Relaxed point defects in Ca4Al6O13 (I-43m)

Each is one defect in a periodic cell, named by the atoms that it adds and removes. Nearby atoms may have rearranged, and its site needn't be the most stable one. Unless it was free, the lattice is the bulk crystal's, which may come from another functional.

Al in place of one O atom (Al25Ca16O51, charge -1), loosely relaxed in r2SCAN:
92
Lattice="-8.7948 -8.7948 0 -8.7948 0 -8.7948 0 -8.7948 -8.7948" pbc="T T T"
Ca -16.208 -16.207 -16.926
Ca -10 -10 -16.412
Ca -11.859 -14.586 -14.517
Ca -14.586 -11.858 -14.515
Al -8.427 -8.425 -14.498
O -9.754 -9.754 -13.752
O -13.227 -13.227 -13.168
Al -6.424 -9.065 -13.169
Al -9.068 -6.424 -13.168
Al -8.677 -11.016 -13.103
Al -11.016 -8.676 -13.105
O -7.257 -10.391 -12.281
O -10.393 -7.257 -12.279
O -11.963 -9.597 -11.95
O -5.595 -8.061 -11.962
O -8.063 -5.592 -11.963
O -9.597 -11.958 -11.943
Ca -14.62 -14.618 -11.818
Ca -11.865 -11.863 -11.835
Al -8.807 -13.211 -10.994
Al -13.212 -8.808 -10.996
Al -4.382 -8.788 -10.941
Al -8.79 -4.379 -10.94
Ca -10.235 -16.264 -10.335
Ca -16.264 -10.234 -10.335
Ca -7.401 -10.216 -10.055
O -14.004 -10.053 -10.054
Ca -10.219 -7.399 -10.053
O -10.049 -14.005 -10.048
O -7.571 -12.48 -9.988
O -5.171 -9.996 -9.953
O -12.483 -7.572 -9.988
O -3.646 -7.514 -10.006
O -9.997 -5.169 -9.953
O -7.515 -3.643 -10.006
O -12.02 -12.02 -9.624
O -5.672 -5.67 -9.537
Al -11.006 -13.197 -8.812
Al -13.198 -11.006 -8.814
Al -4.382 -11.034 -8.793
O -8.783 -8.781 -8.79
Al -4.392 -6.57 -8.757
Al -11.035 -4.38 -8.793
Al -6.572 -4.391 -8.757
Al -6.66 -13.223 -8.697
Al -13.224 -6.659 -8.697
O -5.628 -11.994 -7.996
O -11.994 -5.627 -7.998
O -3.194 -5.577 -7.962
O -5.58 -3.191 -7.963
O -9.993 -12.343 -7.677
O -12.345 -9.99 -7.68
O -3.541 -10.069 -7.593
O -10.071 -3.541 -7.591
O -7.658 -13.979 -7.474
O -13.98 -7.653 -7.47
O -5.149 -7.582 -7.549
Ca -7.4 -7.398 -7.512
O -7.582 -5.148 -7.549
Ca -10.122 -10.121 -7.41
Al -8.894 -13.13 -6.558
Al -13.132 -8.892 -6.558
Al -4.359 -8.851 -6.635
Al -8.852 -4.359 -6.635
O -8.027 -11.875 -5.691
O -5.605 -9.61 -5.678
O -11.875 -8.026 -5.693
Ca -3.151 -5.812 -5.687
O -9.611 -5.609 -5.681
Ca -5.814 -3.148 -5.687
O -3.198 -8.074 -5.61
O -8.076 -3.199 -5.608
O -7.533 -7.533 -5.258
O -1.059 -5.145 -5.338
O -5.143 -1.057 -5.336
O -10.114 -10.113 -5.141
Al -6.561 -8.766 -4.477
Al -8.767 -6.561 -4.478
Al -8.802 -10.995 -4.401
Al -10.997 -8.801 -4.402
O -4.457 -4.455 -4.324
O -7.525 -10.012 -3.742
O -10.013 -7.524 -3.743
O -5.618 -8.007 -3.204
O -8.009 -5.615 -3.206
Ca -3.003 -3.001 -3.154
O -0.704 -3.05 -3.035
O -3.054 -0.703 -3.037
Ca -5.749 -5.748 -2.929
O -3.25 -3.248 -0.874
O -5.788 -5.787 -0.621
O -8.829 -8.829 -0.489

Al in place of one O atom (Al25Ca16O51, charge -3), loosely relaxed in r2SCAN:
92
Lattice="-8.7948 -8.7948 0 -8.7948 0 -8.7948 0 -8.7948 -8.7948" pbc="T T T"
Ca -16.2 -16.199 -16.596
Ca -10.095 -10.094 -16.003
Ca -11.865 -14.544 -14.484
Ca -14.541 -11.866 -14.486
Al -8.347 -8.343 -14.114
O -10.564 -10.561 -13.778
Al -8.763 -10.815 -13.213
Al -6.279 -9.182 -13.17
Al -10.818 -8.758 -13.212
Al -9.183 -6.277 -13.168
O -13.254 -13.255 -13.142
O -6.948 -10.721 -12.519
O -10.722 -6.947 -12.518
Ca -11.646 -11.641 -12.021
O -5.504 -8.12 -11.96
O -8.123 -5.505 -11.956
Ca -14.682 -14.681 -11.858
O -9.354 -11.737 -11.757
O -11.732 -9.35 -11.752
Al -8.702 -13.156 -10.997
Al -13.155 -8.701 -10.994
Al -4.342 -8.826 -10.878
Al -8.826 -4.342 -10.873
Ca -7.526 -10.23 -10.38
Ca -10.231 -7.523 -10.381
Ca -10.174 -16.241 -10.22
Ca -16.242 -10.173 -10.217
O -9.96 -13.968 -10.068
O -13.966 -9.964 -10.07
O -7.436 -12.491 -9.991
O -5.238 -10.029 -9.969
O -12.492 -7.433 -9.988
O -10.029 -5.236 -9.965
O -3.607 -7.548 -9.942
O -7.547 -3.605 -9.94
O -11.999 -12.001 -9.719
O -5.66 -5.661 -9.524
Al -10.97 -13.141 -8.87
Al -13.139 -10.971 -8.87
O -8.759 -8.755 -8.859
Al -4.436 -11.096 -8.844
Al -11.098 -4.433 -8.843
Al -6.651 -13.239 -8.65
Al -4.354 -6.542 -8.734
Al -6.54 -4.355 -8.733
Al -13.241 -6.647 -8.648
O -3.125 -5.544 -7.985
O -5.542 -3.127 -7.987
O -5.583 -12.066 -7.934
O -12.071 -5.577 -7.931
O -9.938 -12.241 -7.767
O -12.24 -9.938 -7.768
O -3.585 -10.107 -7.691
O -10.107 -3.583 -7.691
Ca -7.384 -7.384 -7.589
O -5.121 -7.558 -7.523
O -7.558 -5.122 -7.524
O -7.687 -13.932 -7.435
Ca -10.033 -10.035 -7.428
O -13.933 -7.684 -7.434
Al -4.34 -8.895 -6.677
Al -8.894 -4.339 -6.68
Al -8.902 -13.013 -6.581
Al -13.014 -8.902 -6.583
O -8.21 -3.069 -5.751
O -8.003 -11.803 -5.67
O -5.585 -9.61 -5.664
O -3.072 -8.208 -5.75
O -11.803 -8.006 -5.673
O -9.608 -5.586 -5.667
Ca -3.144 -5.934 -5.583
Ca -5.938 -3.137 -5.589
O -1.099 -5.011 -5.408
O -5.013 -1.097 -5.41
O -7.567 -7.568 -5.294
O -10.073 -10.075 -5.12
Al -6.548 -8.749 -4.477
Al -8.749 -6.548 -4.478
Al -10.958 -8.78 -4.352
Al -8.778 -10.957 -4.349
O -4.481 -4.469 -4.329
O -7.516 -9.958 -3.661
O -9.962 -7.514 -3.665
O -5.561 -7.954 -3.259
O -7.951 -5.56 -3.261
Ca -3.02 -3.025 -3.22
O -0.718 -3.011 -2.995
O -3.014 -0.722 -3
Ca -5.694 -5.699 -2.841
O -3.358 -3.356 -0.96
O -5.859 -5.857 -0.533
O -8.743 -8.741 -0.302

Al in place of one O atom (Al25Ca16O51, charge +2, atomic moments summing to 0.2 μB), loosely relaxed in r2SCAN:
92
Lattice="-8.7948 -8.7948 0 -8.7948 0 -8.7948 0 -8.7948 -8.7948" pbc="T T T"
Ca -16.052 -16.052 -16.053
Ca -10.144 -10.144 -16.086
Ca -11.901 -14.581 -14.581
Ca -14.577 -11.901 -14.578
O -9.99 -9.991 -13.91
O -7.473 -7.474 -13.855
O -13.216 -13.219 -13.216
Al -6.557 -8.808 -13.175
Al -8.808 -6.558 -13.175
Al -8.778 -10.978 -13.145
Al -10.977 -8.778 -13.145
O -7.531 -10.014 -12.382
O -10.014 -7.531 -12.381
O -5.483 -8.061 -12.014
O -8.06 -5.483 -12.015
Ca -14.579 -14.579 -11.899
O -9.575 -11.919 -11.917
O -11.922 -9.575 -11.921
Ca -11.841 -11.839 -11.84
Al -8.777 -13.146 -10.976
Al -13.146 -8.778 -10.976
Al -4.342 -8.809 -10.96
Al -8.808 -4.343 -10.959
Ca -10.146 -16.088 -10.144
Ca -16.088 -10.146 -10.144
Ca -7.44 -10.132 -10.133
O -5.143 -10.062 -10.062
Ca -10.131 -7.44 -10.132
O -10.059 -5.144 -10.059
O -9.986 -13.912 -9.986
O -7.53 -12.381 -10.014
O -13.911 -9.99 -9.989
O -3.577 -7.569 -10.023
O -12.38 -7.531 -10.013
O -7.568 -3.576 -10.024
O -11.923 -11.924 -9.575
O -5.659 -5.66 -9.612
Al -6.556 -13.174 -8.808
Al -10.977 -13.146 -8.777
Al -13.147 -10.979 -8.778
Al -4.341 -10.959 -8.808
O -8.771 -8.772 -8.771
Al -13.174 -6.556 -8.808
Al -4.401 -6.589 -8.818
Al -6.59 -4.402 -8.819
Al -10.958 -4.341 -8.808
O -5.481 -12.014 -8.06
O -3.164 -5.612 -8.064
O -12.014 -5.481 -8.061
O -5.613 -3.164 -8.064
O -3.575 -10.021 -7.569
O -5.144 -7.557 -7.555
O -7.562 -5.146 -7.561
O -10.022 -3.574 -7.569
O -7.472 -13.853 -7.474
O -10.015 -12.381 -7.53
O -12.381 -10.015 -7.531
O -13.852 -7.47 -7.47
Ca -10.131 -10.132 -7.44
Ca -7.415 -7.416 -7.415
Al -8.808 -13.175 -6.558
Al -13.174 -8.808 -6.557
Al -4.4 -8.818 -6.588
Al -8.82 -4.402 -6.59
Ca -3.083 -5.854 -5.853
Ca -5.854 -3.082 -5.854
O -5.658 -9.613 -5.658
O -9.613 -5.662 -5.661
O -0.808 -5.657 -5.657
O -5.657 -0.808 -5.658
O -3.163 -8.063 -5.61
O -8.065 -3.166 -5.61
O -8.06 -12.015 -5.482
O -12.014 -8.061 -5.482
O -10.057 -10.058 -5.144
O -7.561 -7.562 -5.145
O -4.536 -4.535 -4.535
Al -6.588 -8.819 -4.4
Al -8.819 -6.59 -4.401
Al -8.807 -10.959 -4.342
Al -10.958 -8.808 -4.342
O -7.567 -10.024 -3.575
O -10.024 -7.568 -3.575
Ca -3.302 -3.302 -3.302
O -5.612 -8.064 -3.163
O -8.065 -5.611 -3.164
Ca -5.854 -5.854 -3.083
O -0.935 -2.94 -2.94
O -2.938 -0.936 -2.939
Al -1.673 -1.676 -1.676
O -2.937 -2.938 -0.936
O -5.657 -5.657 -0.808

Al in place of one O atom (Al25Ca16O51, charge +4, atomic moments summing to 0.3 μB), loosely relaxed in r2SCAN:
92
Lattice="-8.7948 -8.7948 0 -8.7948 0 -8.7948 0 -8.7948 -8.7948" pbc="T T T"
Ca -15.95 -15.95 -15.953
Ca -10.281 -10.281 -15.916
Ca -11.901 -14.574 -14.574
Ca -14.572 -11.902 -14.571
O -9.952 -9.952 -13.856
O -7.49 -7.494 -13.839
O -13.214 -13.217 -13.215
Al -6.553 -8.821 -13.17
Al -8.818 -6.556 -13.171
Al -8.754 -10.975 -13.12
Al -10.975 -8.753 -13.122
O -7.497 -10.033 -12.364
O -10.033 -7.496 -12.365
O -5.466 -8.056 -12.035
O -8.056 -5.467 -12.038
Ca -14.572 -14.572 -11.899
O -9.568 -11.923 -11.921
O -11.925 -9.567 -11.925
Ca -11.834 -11.831 -11.833
Al -8.752 -13.122 -10.974
Al -13.122 -8.752 -10.975
Al -4.371 -8.81 -10.957
Al -8.81 -4.373 -10.957
Ca -10.282 -15.918 -10.28
Ca -15.917 -10.282 -10.28
Ca -7.447 -10.122 -10.121
O -5.132 -10.114 -10.114
Ca -10.12 -7.449 -10.122
O -10.108 -5.137 -10.108
O -7.495 -12.365 -10.034
O -13.856 -9.952 -9.953
O -3.604 -7.595 -10.001
O -12.365 -7.496 -10.033
O -7.596 -3.602 -10.002
O -9.948 -13.858 -9.949
O -11.926 -11.927 -9.568
O -5.651 -5.651 -9.612
Al -6.553 -13.169 -8.82
Al -10.974 -13.122 -8.752
Al -13.121 -10.975 -8.753
Al -4.37 -10.957 -8.811
O -8.767 -8.768 -8.767
Al -13.169 -6.555 -8.819
Al -4.412 -6.583 -8.804
Al -10.956 -4.371 -8.811
Al -6.584 -4.411 -8.806
O -5.465 -12.035 -8.056
O -3.125 -5.642 -8.09
O -12.037 -5.464 -8.056
O -5.644 -3.123 -8.093
O -3.602 -10.001 -7.597
O -10.003 -3.602 -7.596
O -7.488 -13.834 -7.489
O -10.033 -12.365 -7.495
O -12.363 -10.033 -7.497
O -13.833 -7.488 -7.485
O -5.147 -7.536 -7.535
O -7.537 -5.146 -7.538
Ca -10.119 -10.121 -7.446
Ca -7.42 -7.418 -7.42
Al -8.819 -13.17 -6.554
Al -13.168 -8.821 -6.552
Al -4.411 -8.806 -6.583
Al -8.807 -4.412 -6.585
Ca -3.083 -5.877 -5.876
Ca -5.88 -3.087 -5.879
O -5.65 -9.615 -5.65
O -9.613 -5.655 -5.655
O -0.795 -5.693 -5.692
O -5.686 -0.801 -5.686
O -3.125 -8.091 -5.642
O -8.094 -3.125 -5.642
O -8.056 -12.037 -5.464
O -12.035 -8.057 -5.463
O -10.111 -10.111 -5.133
O -7.54 -7.541 -5.148
O -4.561 -4.559 -4.56
Al -8.81 -10.957 -4.369
Al -10.955 -8.81 -4.369
Al -6.584 -8.806 -4.411
Al -8.805 -6.585 -4.412
O -7.596 -10.001 -3.6
O -10.002 -7.594 -3.602
Ca -3.359 -3.346 -3.358
O -5.643 -8.091 -3.125
Ca -5.876 -5.877 -3.083
O -8.091 -5.641 -3.128
O -0.897 -2.885 -2.883
O -2.882 -0.895 -2.882
Al -1.771 -1.774 -1.772
O -2.884 -2.885 -0.898
O -5.691 -5.692 -0.796

Al in place of one O atom (Al25Ca16O51, charge -2, atomic moments summing to 0.3 μB), loosely relaxed in r2SCAN:
92
Lattice="-8.7948 -8.7948 0 -8.7948 0 -8.7948 0 -8.7948 -8.7948" pbc="T T T"
Ca -16.163 -16.163 -16.578
Ca -10.111 -10.11 -16.018
Ca -11.862 -14.551 -14.485
Ca -14.55 -11.861 -14.487
Al -8.293 -8.293 -13.97
O -10.516 -10.514 -13.77
Al -8.758 -10.847 -13.193
Al -6.21 -9.257 -13.19
Al -10.846 -8.757 -13.192
Al -9.257 -6.209 -13.19
O -13.245 -13.242 -13.141
O -6.965 -10.723 -12.517
O -10.724 -6.964 -12.516
Ca -11.653 -11.652 -12.019
O -5.542 -8.137 -11.979
O -8.137 -5.54 -11.979
Ca -14.653 -14.653 -11.84
O -9.354 -11.752 -11.75
O -11.749 -9.351 -11.747
Al -8.696 -13.178 -10.998
Al -13.177 -8.694 -10.998
Al -4.359 -8.819 -10.885
Al -8.82 -4.358 -10.882
Ca -7.512 -10.265 -10.343
Ca -10.265 -7.511 -10.343
Ca -10.169 -16.263 -10.189
Ca -16.265 -10.168 -10.188
O -9.954 -13.986 -10.067
O -13.985 -9.956 -10.071
O -7.42 -12.52 -10
O -5.243 -10.022 -9.967
O -3.622 -7.53 -9.967
O -12.52 -7.419 -9.998
O -10.02 -5.243 -9.961
O -7.531 -3.62 -9.966
O -12.017 -12.017 -9.749
O -5.681 -5.68 -9.505
Al -10.966 -13.13 -8.888
Al -4.437 -11.108 -8.857
Al -13.131 -10.966 -8.889
O -8.736 -8.735 -8.899
Al -11.108 -4.436 -8.855
Al -4.348 -6.536 -8.736
Al -6.537 -4.347 -8.736
Al -6.661 -13.249 -8.635
Al -13.25 -6.659 -8.634
O -3.118 -5.535 -7.994
O -5.537 -3.116 -7.996
O -5.591 -12.068 -7.936
O -12.071 -5.587 -7.934
O -9.934 -12.206 -7.8
O -12.208 -9.933 -7.802
O -3.583 -10.118 -7.702
O -10.12 -3.58 -7.701
Ca -7.36 -7.358 -7.604
O -5.084 -7.534 -7.49
O -7.537 -5.083 -7.493
O -7.71 -13.927 -7.418
Ca -10.002 -10.001 -7.417
O -13.927 -7.708 -7.415
Al -4.315 -8.9 -6.678
Al -8.901 -4.314 -6.679
Al -8.928 -12.982 -6.593
Al -12.983 -8.928 -6.594
O -2.991 -8.218 -5.804
O -8.219 -2.991 -5.806
O -8.016 -11.794 -5.668
O -11.791 -8.018 -5.672
O -5.553 -9.603 -5.648
Ca -3.212 -5.938 -5.627
O -9.603 -5.552 -5.649
Ca -5.938 -3.211 -5.628
O -1.167 -4.98 -5.438
O -4.977 -1.166 -5.435
O -7.581 -7.581 -5.318
O -10.081 -10.081 -5.105
Al -6.55 -8.742 -4.48
Al -8.743 -6.549 -4.481
Al -8.775 -10.948 -4.338
Al -10.949 -8.776 -4.34
O -4.492 -4.492 -4.345
O -7.518 -9.946 -3.645
O -9.95 -7.516 -3.647
O -5.559 -7.932 -3.275
O -7.932 -5.56 -3.275
Ca -3.024 -3.023 -3.263
O -0.715 -3.029 -3
O -3.03 -0.715 -3.003
Ca -5.684 -5.684 -2.805
O -3.371 -3.371 -0.988
O -5.889 -5.888 -0.492
O -8.784 -8.783 -0.149

Al in place of one Ca atom (Al25Ca15O52, charge +1), loosely relaxed in r2SCAN:
92
Lattice="-8.7948 -8.7948 0 -8.7948 0 -8.7948 0 -8.7948 -8.7948" pbc="T T T"
O -17.15 -17.125 -17.123
Al -16.109 -16.087 -16.088
Ca -10.127 -10.104 -16.136
Ca -11.823 -14.496 -14.498
Ca -14.516 -11.801 -14.495
O -7.538 -7.513 -14.238
O -10.083 -10.067 -13.948
Al -6.614 -8.753 -13.252
O -13.173 -13.155 -13.151
Al -8.801 -10.973 -13.182
Al -10.991 -8.788 -13.179
Al -8.778 -6.593 -13.248
O -7.62 -9.92 -12.437
O -9.942 -7.603 -12.433
O -5.655 -7.966 -12.012
O -7.989 -5.634 -12.01
O -9.539 -11.909 -11.91
O -11.935 -9.528 -11.914
Ca -14.518 -14.497 -11.8
Ca -11.811 -11.797 -11.799
Al -8.801 -13.181 -10.973
Al -13.201 -8.785 -10.972
Al -4.439 -8.787 -11.013
Al -8.804 -4.416 -11.009
Ca -7.495 -10.159 -10.16
Ca -10.178 -7.468 -10.157
Ca -10.125 -16.137 -10.103
O -10.083 -13.947 -10.068
Ca -16.16 -10.111 -10.112
O -13.972 -10.063 -10.063
O -5.223 -10.01 -10.01
O -3.609 -7.57 -10.039
O -10.031 -5.197 -10.01
O -7.581 -3.592 -10.04
O -7.62 -12.435 -9.92
O -12.455 -7.601 -9.921
O -5.623 -5.608 -9.56
O -11.935 -11.913 -9.529
Al -6.614 -13.251 -8.753
Al -10.991 -13.178 -8.789
Al -13.201 -10.972 -8.785
Al -4.44 -11.013 -8.787
O -8.814 -8.791 -8.79
Al -13.271 -6.594 -8.755
Al -4.395 -6.597 -8.799
Al -11.034 -4.415 -8.786
Al -6.613 -4.38 -8.796
O -5.655 -12.012 -7.965
O -12.031 -5.634 -7.968
O -3.149 -5.634 -8.024
O -5.647 -3.141 -8.016
O -9.942 -12.433 -7.603
O -3.61 -10.039 -7.571
O -12.455 -9.92 -7.602
O -5.172 -7.555 -7.555
O -7.584 -5.16 -7.565
O -10.061 -3.588 -7.566
O -7.539 -14.238 -7.513
Ca -10.178 -10.157 -7.468
O -14.26 -7.513 -7.513
Ca -7.445 -7.43 -7.43
Al -8.778 -13.248 -6.593
Al -13.271 -8.755 -6.594
Al -4.395 -8.798 -6.597
Al -8.818 -4.379 -6.598
Ca -3.081 -5.763 -5.764
Ca -5.775 -3.055 -5.756
O -7.988 -12.01 -5.634
O -5.623 -9.56 -5.608
O -12.032 -7.966 -5.634
O -3.149 -8.023 -5.633
O -9.581 -5.607 -5.607
O -0.825 -5.622 -5.622
O -8.036 -3.138 -5.632
O -5.646 -0.801 -5.626
O -10.031 -10.01 -5.197
O -7.584 -7.564 -5.161
Al -8.805 -11.01 -4.417
Al -11.034 -8.785 -4.416
Al -6.613 -8.796 -4.381
Al -8.818 -6.598 -4.379
O -4.42 -4.407 -4.405
O -7.58 -10.04 -3.594
O -10.061 -7.565 -3.589
O -0.803 -3.198 -3.198
O -3.227 -0.791 -3.205
O -5.647 -8.016 -3.14
Ca -5.776 -5.757 -3.055
O -8.037 -5.632 -3.138
Ca -3.064 -3.049 -3.049
O -5.646 -5.625 -0.801
O -3.227 -3.205 -0.791
